Relaxed structures: P63/mcm Sc5Si3(0001) on Fm-3m Cu(111)

1 cell of Sc5Si3(0001) on 9 of Cu(111), with [2-1-10] along [10-1]; the film is strained by −3.9% and −3.9% in the plane and +1.9% along its normal. The learned potential PET-MAD placed the film on the substrate, for up to three pairs of terminations. DFT then relaxed up to 6 Å on each side of the interface, with the rest of the substrate held and the rest of the film rigid, and the same atoms of each slab alone.

The interface (54 Cu, 20 Sc and 12 Si atoms), relaxed in r2SCAN+rVV10:
86
Lattice="7.5718 0 0 -3.7859 6.5574 0 0 0 35.84" pbc="T T F"
Cu 1.262 0.724 6.661
Cu 3.786 0.724 6.661
Cu 6.31 0.724 6.661
Cu 0.001 2.909 6.661
Cu 2.524 2.909 6.661
Cu 5.048 2.909 6.661
Cu -1.261 5.095 6.661
Cu 1.262 5.095 6.661
Cu 3.786 5.095 6.661
Cu 0 1.452 8.688
Cu 2.524 1.452 8.688
Cu 5.048 1.452 8.688
Cu -1.262 3.638 8.688
Cu 1.262 3.638 8.688
Cu 3.786 3.638 8.688
Cu -2.524 5.824 8.688
Cu 0 5.824 8.688
Cu 2.524 5.824 8.688
Cu 0.005 0.002 10.721
Cu 2.529 0.002 10.721
Cu 5.053 0.002 10.721
Cu -1.257 2.188 10.721
Cu 1.267 2.188 10.721
Cu 3.791 2.188 10.721
Cu -2.519 4.374 10.721
Cu 0.005 4.374 10.721
Cu 2.529 4.374 10.721
Cu 1.274 0.731 12.768
Cu 3.806 0.73 12.774
Cu 6.314 0.726 12.768
Cu 0.002 2.924 12.77
Cu 2.527 2.919 12.774
Cu 5.052 2.911 12.774
Cu -1.261 5.116 12.772
Cu 1.259 5.089 12.773
Cu 3.796 5.103 12.775
Cu 0.003 1.462 14.784
Cu 2.565 1.453 14.797
Cu 3.788 3.647 14.821
Cu -1.271 3.684 14.796
Cu 0.003 5.831 14.841
Cu 2.498 5.804 14.797
Cu 5.084 1.455 14.859
Cu 1.245 3.622 14.86
Cu -2.533 5.865 14.855
Cu 7.412 0.035 16.842
Cu 1.32 2.039 16.843
Cu -1.155 2.317 16.846
Cu 5.011 0.009 16.937
Cu 3.878 2.218 16.882
Cu 2.501 4.288 16.883
Cu 0.025 4.41 16.941
Cu 4.981 4.445 16.871
Cu -1.245 6.528 16.937
Si 2.999 1.431 18.889
Si -1.48 4.074 18.883
Si 2.251 5.431 18.896
Sc 5.72 1.46 19.181
Sc 0.917 3.057 19.183
Sc -2.866 6.419 19.177
Sc 3.785 3.647 20.24
Sc -0.011 5.831 20.282
Sc 1.818 1.462 21.912
Si 4.549 1.462 21.859
Sc -0.918 3.04 21.912
Si 1.506 4.074 21.854
Si -2.285 5.404 21.861
Sc 2.87 6.44 21.907
Sc 3.778 3.647 23.333
Sc -0.004 5.83 23.34
Si 3.001 1.461 24.845
Sc 5.752 1.46 24.776
Sc 0.902 3.033 24.785
Si -1.51 4.064 24.849
Si 2.277 5.413 24.847
Sc -2.884 6.446 24.783
Sc 3.779 3.645 26.334
Sc -0.006 5.833 26.334
Sc 1.817 1.458 27.616
Sc -0.917 3.038 27.609
Sc 2.867 6.437 27.609
Si 4.503 1.462 27.909
Si 1.525 4.113 27.908
Si -2.259 5.363 27.907
Sc 3.78 3.646 29.327
Sc -0.007 5.837 29.326

The strained slab of P63/mcm Sc5Si3(0001) alone (20 Sc and 12 Si atoms), relaxed in r2SCAN+rVV10:
32
Lattice="7.5718 0 0 -3.7859 6.5574 0 0 0 24" pbc="T T F"
Si 2.925 1.465 6.812
Sc 5.626 1.464 6.833
Sc 0.959 3.142 6.834
Si -1.476 4.006 6.815
Si 2.309 5.48 6.816
Sc -2.826 6.344 6.833
Sc 3.777 3.649 8.098
Sc -0.01 5.837 8.098
Sc 1.809 1.465 9.659
Si 4.539 1.465 9.678
Sc -0.919 3.04 9.656
Si 1.503 4.083 9.676
Si -2.283 5.403 9.675
Sc 2.867 6.447 9.656
Sc 3.777 3.652 11.16
Sc -0.01 5.835 11.16
Sc 5.748 1.464 12.589
Sc 0.898 3.037 12.598
Sc -2.888 6.45 12.596
Si 2.997 1.465 12.658
Si -1.514 4.068 12.662
Si 2.273 5.417 12.66
Sc 3.775 3.649 14.146
Sc -0.009 5.837 14.147
Sc 1.813 1.462 15.43
Sc -0.921 3.042 15.422
Sc 2.864 6.441 15.422
Si 4.499 1.466 15.722
Si 1.521 4.117 15.721
Si -2.263 5.367 15.72
Sc 3.777 3.65 17.14
Sc -0.011 5.841 17.139

The interface (54 Cu, 20 Sc and 12 Si atoms), relaxed in r2SCAN+rVV10:
86
Lattice="7.5718 0 0 -3.7859 6.5574 0 0 0 35.84" pbc="T T F"
Cu 1.262 0.724 6.88
Cu 3.786 0.724 6.88
Cu 6.31 0.724 6.88
Cu 0.001 2.909 6.88
Cu 2.524 2.909 6.88
Cu 5.048 2.909 6.88
Cu -1.261 5.095 6.88
Cu 1.262 5.095 6.88
Cu 3.786 5.095 6.88
Cu 0 1.452 8.907
Cu 2.524 1.452 8.907
Cu 5.048 1.452 8.907
Cu -1.262 3.638 8.907
Cu 1.262 3.638 8.907
Cu 3.786 3.638 8.907
Cu -2.524 5.824 8.907
Cu 0 5.824 8.907
Cu 2.524 5.824 8.907
Cu 0.005 0.002 10.94
Cu 2.529 0.002 10.94
Cu 5.053 0.002 10.94
Cu -1.257 2.188 10.94
Cu 1.267 2.188 10.94
Cu 3.791 2.188 10.94
Cu -2.519 4.374 10.94
Cu 0.005 4.374 10.94
Cu 2.529 4.374 10.94
Cu 5.058 2.937 12.942
Cu 3.774 0.742 13.017
Cu 6.329 0.743 13.021
Cu 1.269 0.77 13.021
Cu 0.016 2.902 13.026
Cu 2.499 2.904 12.982
Cu -1.252 5.111 12.966
Cu 1.272 5.092 13.014
Cu 3.807 5.112 12.953
Cu 3.702 3.603 14.919
Cu 5.046 1.588 14.96
Cu -1.212 3.641 14.993
Cu -0.031 5.814 15.015
Cu 2.622 5.788 14.999
Cu -2.496 5.929 14.974
Cu 1.252 3.619 15.158
Cu 0.004 1.437 15.294
Cu 2.542 1.494 15.257
Cu 5.115 0.112 16.69
Cu 4.908 4.393 16.677
Cu -0.033 4.376 17.211
Cu 2.504 4.43 17.225
Cu -1.303 6.549 17.248
Cu 6.207 2.248 17.259
Cu 1.21 2.227 17.529
Cu 7.531 0.054 17.786
Cu 3.715 2.209 17.777
Sc -2.274 4.448 18.968
Sc 1.001 6.343 18.961
Sc -0.563 2.156 20.127
Sc 2.14 3.711 20.11
Si 4.311 2.159 20.244
Si 3.482 6.053 20.234
Sc 2.132 0.604 20.342
Si -0.29 4.802 20.786
Sc 5.179 0.053 21.845
Sc 4.867 4.261 21.846
Si -1.011 6.056 23.121
Sc 0.35 0.572 23.341
Sc 3.057 2.134 23.338
Sc 0.342 3.711 23.319
Si 5.796 2.169 23.375
Si 2.735 4.773 23.391
Sc 5.02 4.352 24.823
Sc 1.233 6.538 24.825
Sc 2.149 0.585 26.269
Sc -0.592 2.169 26.268
Si 4.241 2.168 26.298
Sc 2.15 3.751 26.271
Si -0.269 4.771 26.297
Si 3.518 6.122 26.29
Sc 5.019 4.356 27.822
Sc 1.236 6.536 27.823
Si 5.897 2.168 29.043
Sc 0.264 0.486 29.117
Sc 3.178 2.166 29.13
Sc 0.264 3.849 29.126
Si 2.69 4.685 29.057
Si -1.095 6.205 29.051

The strained slab of P63/mcm Sc5Si3(0001) alone (20 Sc and 12 Si atoms), relaxed in r2SCAN+rVV10:
32
Lattice="7.5718 0 0 -3.7859 6.5574 0 0 0 24" pbc="T T F"
Sc 5.031 0.005 6.818
Sc 5.022 4.386 6.818
Si 4.272 2.196 8.164
Si -0.275 4.821 8.169
Si 3.512 6.13 8.177
Sc 2.176 0.578 8.569
Sc -0.628 2.196 8.568
Sc 2.176 3.815 8.565
Sc 5.027 0.013 9.797
Sc 5.027 4.381 9.797
Si 5.798 2.197 11.309
Si 2.749 4.808 11.307
Si -1.037 6.143 11.308
Sc 0.332 0.622 11.393
Sc 3.059 2.197 11.395
Sc 0.332 3.772 11.393
Sc 5.026 0.01 12.83
Sc 5.027 4.382 12.829
Sc 2.155 0.615 14.274
Sc -0.586 2.198 14.273
Si 4.247 2.197 14.303
Sc 2.157 3.78 14.276
Si -0.263 4.8 14.302
Si 3.524 6.151 14.295
Sc 5.028 0.008 15.828
Sc 5.025 4.385 15.827
Si 5.904 2.197 17.048
Sc 0.27 0.515 17.123
Sc 3.184 2.195 17.135
Sc 0.27 3.879 17.131
Si 2.696 4.714 17.062
Si -1.088 6.234 17.056

The interface (54 Cu, 20 Sc and 12 Si atoms), relaxed in r2SCAN+rVV10:
86
Lattice="7.5718 0 0 -3.7859 6.5574 0 0 0 38.4" pbc="T T F"
Cu 1.262 0.724 7.672
Cu 3.786 0.724 7.672
Cu 6.31 0.724 7.672
Cu 0.001 2.909 7.672
Cu 2.524 2.909 7.672
Cu 5.048 2.909 7.672
Cu -1.261 5.095 7.672
Cu 1.262 5.095 7.672
Cu 3.786 5.095 7.672
Cu 0 1.452 9.699
Cu 2.524 1.452 9.699
Cu 5.048 1.452 9.699
Cu -1.262 3.638 9.699
Cu 1.262 3.638 9.699
Cu 3.786 3.638 9.699
Cu -2.524 5.824 9.699
Cu 0 5.824 9.699
Cu 2.524 5.824 9.699
Cu 0.005 0.002 11.732
Cu 2.529 0.002 11.732
Cu 5.053 0.002 11.732
Cu -1.257 2.188 11.732
Cu 1.267 2.188 11.732
Cu 3.791 2.188 11.732
Cu -2.519 4.374 11.732
Cu 0.005 4.374 11.732
Cu 2.529 4.374 11.732
Cu 3.821 0.704 13.707
Cu 6.285 0.693 13.735
Cu 1.275 0.718 13.772
Cu 5.049 2.921 13.805
Cu 0.004 2.957 13.757
Cu 2.541 2.957 13.772
Cu -1.276 5.118 13.825
Cu 1.285 5.088 13.816
Cu 3.807 5.111 13.893
Cu -0.124 1.458 15.623
Cu 2.687 1.46 15.635
Cu 5.034 1.45 15.83
Cu 0.013 5.852 15.821
Cu 1.292 3.587 15.918
Cu -1.298 3.684 15.852
Cu 3.821 3.646 15.988
Cu 2.52 5.842 15.954
Cu -2.537 5.855 16.129
Cu 1.298 1.51 17.35
Cu 6.323 2.133 17.772
Cu -0.054 4.46 17.779
Cu 5.031 0.066 18.02
Cu 2.588 4.473 17.986
Cu 3.672 2.137 18.162
Cu 5.055 4.273 18.349
Cu -1.225 6.405 18.336
Cu 7.531 0.048 18.687
Sc 0.921 2.74 19.272
Si 3.249 3.521 20.209
Si -0.703 4.749 20.184
Sc 5.62 2.324 20.489
Sc 1.832 5.782 20.549
Sc 2.893 0.852 20.766
Si 0.199 0.836 21.013
Sc -2.857 5.026 21.898
Sc 0.833 3.263 22.022
Si 1.586 0.856 23.315
Sc 6.441 0.861 23.497
Si 2.407 4.82 23.515
Sc 3.725 2.427 23.59
Si -1.41 3.463 23.564
Sc -0.055 5.858 23.599
Sc 0.881 3.05 24.995
Sc -2.905 5.234 24.997
Sc 2.847 0.861 26.413
Sc 5.573 2.444 26.419
Sc 1.795 5.847 26.424
Si 0.094 0.883 26.461
Si 3.15 3.455 26.467
Si -0.602 4.813 26.461
Sc -2.9 5.239 27.884
Sc 0.875 3.046 28.038
Sc 6.519 0.891 29.229
Sc 3.714 2.453 29.21
Sc -0.023 5.799 29.221
Si 2.446 4.843 29.436
Si 1.651 0.796 29.463
Si -1.458 3.506 29.456
Sc -2.914 5.237 30.834

The strained slab of P63/mcm Sc5Si3(0001) alone (20 Sc and 12 Si atoms), relaxed in r2SCAN+rVV10:
32
Lattice="7.5718 0 0 -3.7859 6.5574 0 0 0 25.6" pbc="T T F"
Sc 0.909 3.053 6.92
Si 0.129 0.907 8.257
Si 3.152 3.449 8.268
Si -0.56 4.796 8.264
Sc 2.824 0.844 8.557
Sc 5.61 2.495 8.554
Sc 1.86 5.813 8.559
Sc -2.877 5.24 9.732
Sc 0.905 3.046 9.862
Si 1.681 0.848 11.304
Si -1.387 3.481 11.298
Si 2.425 4.821 11.297
Sc 6.516 0.868 11.361
Sc 3.777 2.443 11.354
Sc -0.002 5.838 11.359
Sc 0.906 3.05 12.805
Sc -2.879 5.234 12.807
Sc 2.873 0.861 14.223
Sc 5.599 2.444 14.229
Sc 1.82 5.847 14.234
Si 0.12 0.883 14.271
Si 3.176 3.455 14.277
Si -0.577 4.813 14.271
Sc -2.874 5.239 15.694
Sc 0.9 3.046 15.848
Sc 6.544 0.891 17.039
Sc 3.739 2.453 17.02
Sc 0.002 5.799 17.031
Si 2.471 4.843 17.246
Si 1.677 0.796 17.273
Si -1.433 3.506 17.265
Sc -2.889 5.237 18.644
